Relaxed structures from a DFT study of Al on Ga's site next to Si on Ga's site in Ga2O3 (C2/m); on the Ga site with 6 O at 1.94 to 2.07 Å and the Ga site with 4 O at 1.84 to 1.87 Å

They can include metastable forms, forms that only their symmetry keeps from distorting, and reference structures, such as a clean host or a free molecule. Many lattices were held, and may come from another functional. Learned potentials proposed many of the starting structures, and made any amorphous part.

A supercell with the defect (1 Al, 66 Ga, 102 O and 1 Si atoms, charge +1), relaxed in r2SCAN:
170
Lattice="-3.3507 -4.5598 -11.2842 -1.3888 -12.1593 5.641 -10.8679 6.0797 -5.6454" pbc="T T T"
Ga -13.525 1.51 -15.274
O -13.124 -4.524 -13.484
O -13.059 -1.52 -13.492
O -13.122 1.48 -13.481
Ga -10.167 0.005 -12.954
Ga -10.16 -3.034 -12.947
O -9.168 -1.512 -12.659
O -9.175 -4.56 -12.645
Ga -13.42 -6.067 -12.331
Ga -13.39 -3.018 -12.32
Ga -13.391 -0.025 -12.315
O -11.535 -6.057 -11.648
O -5.384 -4.563 -11.64
O -11.507 -3.032 -11.646
O -11.505 -0.004 -11.646
O -13.582 -7.586 -10.93
O -7.431 -6.102 -10.89
O -13.591 -4.524 -10.943
O -7.433 -3.044 -10.927
O -13.578 -1.519 -10.938
Ga -11.69 -10.633 -10.243
Ga -11.703 -7.595 -10.239
Ga -5.551 -6.073 -10.243
Ga -11.681 -4.556 -10.242
Ga -5.552 -3.045 -10.239
Ga -11.664 -1.519 -10.237
Ga -11.666 1.521 -10.244
O -9.796 -7.595 -9.938
O -3.658 -6.093 -9.901
O -9.773 -4.558 -9.91
O -9.759 -1.518 -9.914
O -9.751 1.531 -9.924
Ga -8.801 -9.108 -9.613
Ga -8.797 -6.085 -9.609
Ga -8.77 -3.041 -9.623
Ga -8.766 0.004 -9.623
O -12.037 -12.155 -9.086
O -12.043 -9.116 -9.07
O -12.043 -6.076 -9.077
O -5.907 -4.579 -9.075
O -12.036 -3.037 -9.086
O -5.907 -1.536 -9.073
O -12.025 0.001 -9.087
O -12.045 3.03 -9.074
O -5.869 -7.603 -8.921
O -8.297 -12.142 -7.857
O -8.357 -9.061 -7.834
O -8.356 -6.138 -7.83
O -8.297 -3.057 -7.847
O -8.306 -0.005 -7.845
Ga -5.438 -13.658 -7.309
Ga -5.459 -10.601 -7.31
Ga -11.547 -9.105 -7.298
Si -5.464 -7.603 -7.327
Ga -11.551 -6.098 -7.304
Ga -5.459 -4.605 -7.305
Ga -11.562 -3.049 -7.31
Ga -5.438 -1.551 -7.296
Ga -11.559 -0.005 -7.309
Ga -11.574 3.039 -7.295
O -4.559 -8.958 -7.053
O -4.559 -6.248 -7.05
O -4.464 -12.116 -7.007
O -10.563 -10.633 -7.012
O -10.517 -7.6 -6.999
O -10.567 -4.569 -7.012
O -4.462 -3.092 -6.999
O -10.567 -1.528 -7.018
O -10.574 1.521 -7.009
O -10.578 4.561 -7.011
Ga -8.654 -13.669 -6.695
Ga -8.661 -10.619 -6.709
Al -8.66 -7.6 -6.702
Ga -8.663 -4.582 -6.705
Ga -2.547 -3.057 -6.682
Ga -8.661 -1.53 -6.69
Ga -8.661 1.52 -6.697
O -6.716 -7.601 -6.234
O -6.773 -13.672 -6
O -6.781 -10.615 -6.003
O -12.908 -9.134 -6.008
O -12.903 -6.097 -6.01
O -6.781 -4.584 -5.997
O -6.777 -1.529 -5.992
O -6.776 1.517 -5.998
O -8.82 -12.144 -5.292
O -8.792 -9.029 -5.321
O -8.793 -6.172 -5.319
O -2.718 -4.593 -5.291
O -8.828 -3.058 -5.289
O -2.708 -1.538 -5.279
O -8.832 0 -5.285
O -8.828 3.041 -5.295
Ga -6.946 -12.177 -4.592
Ga -6.941 -9.155 -4.593
Ga -13.076 -7.607 -4.596
Ga -6.941 -6.041 -4.588
Ga -6.951 -3.021 -4.589
Ga -6.944 0.008 -4.592
Ga -6.939 3.044 -4.604
O -5.038 -15.207 -4.271
O -5.041 -12.162 -4.271
O -5.036 -9.123 -4.317
O -11.166 -7.606 -4.278
O -5.033 -6.068 -4.307
O -11.147 -4.576 -4.29
O -5.042 -3.037 -4.257
O -11.164 -1.522 -4.281
O -5.034 0 -4.259
O -11.176 1.526 -4.265
Ga -4.047 -13.684 -3.977
Ga -4.046 -10.643 -3.978
Ga -10.141 -9.108 -4.001
Ga -4.055 -7.598 -3.984
Ga -10.149 -6.096 -4.008
Ga -4.037 -4.55 -3.965
Ga -10.17 -3.045 -3.988
Ga -4.038 -1.519 -3.965
Ga -10.175 0.002 -3.993
Ga -10.159 3.036 -3.991
O -7.235 -7.599 -3.494
O -7.307 -10.651 -3.436
O -7.313 -4.548 -3.432
O -7.312 -1.507 -3.428
O -7.298 1.528 -3.434
O -3.591 -13.701 -2.2
O -3.579 -10.649 -2.208
O -9.683 -9.117 -2.22
O -3.582 -7.604 -2.215
O -9.694 -6.079 -2.224
O -3.573 -4.557 -2.187
O -9.719 -3.024 -2.207
O -3.565 -1.528 -2.185
O -3.562 1.525 -2.205
Ga -6.827 -10.658 -1.658
Ga -6.826 -7.603 -1.684
Ga -6.836 -4.555 -1.654
Ga -6.832 -1.513 -1.654
O -5.837 -12.182 -1.367
O -5.836 -9.127 -1.394
O -5.835 -6.078 -1.387
O -11.965 -4.546 -1.377
O -5.839 -3.037 -1.368
Ga -10.052 -7.598 -1.061
Ga -10.059 -4.555 -1.059
Ga -3.925 -12.172 -1.045
Ga -3.926 -9.129 -1.05
Ga -3.927 -6.088 -1.045
Ga -3.939 -3.04 -1.023
Ga -3.917 0.006 -1.046
O -2.037 -9.125 -0.365
O -8.163 -7.596 -0.377
O -2.037 -6.082 -0.362
O -8.18 -4.554 -0.359
O -2.033 -3.044 -0.303
O -4.091 -7.596 0.35
O -4.089 -10.644 0.352
O -10.225 -6.081 0.351
O -4.085 -4.543 0.389
Ga -2.195 -10.647 1.037
Ga -2.202 -7.606 1.037
Ga -2.201 -4.574 1.037
O -6.42 -9.117 1.362
O -6.428 -6.074 1.362
Ga -5.423 -10.638 1.661
Ga -5.431 -7.594 1.654
O -2.56 -12.161 2.2
O -2.545 -9.12 2.198
O -2.555 -6.07 2.202
Ga -2.087 -12.15 3.972
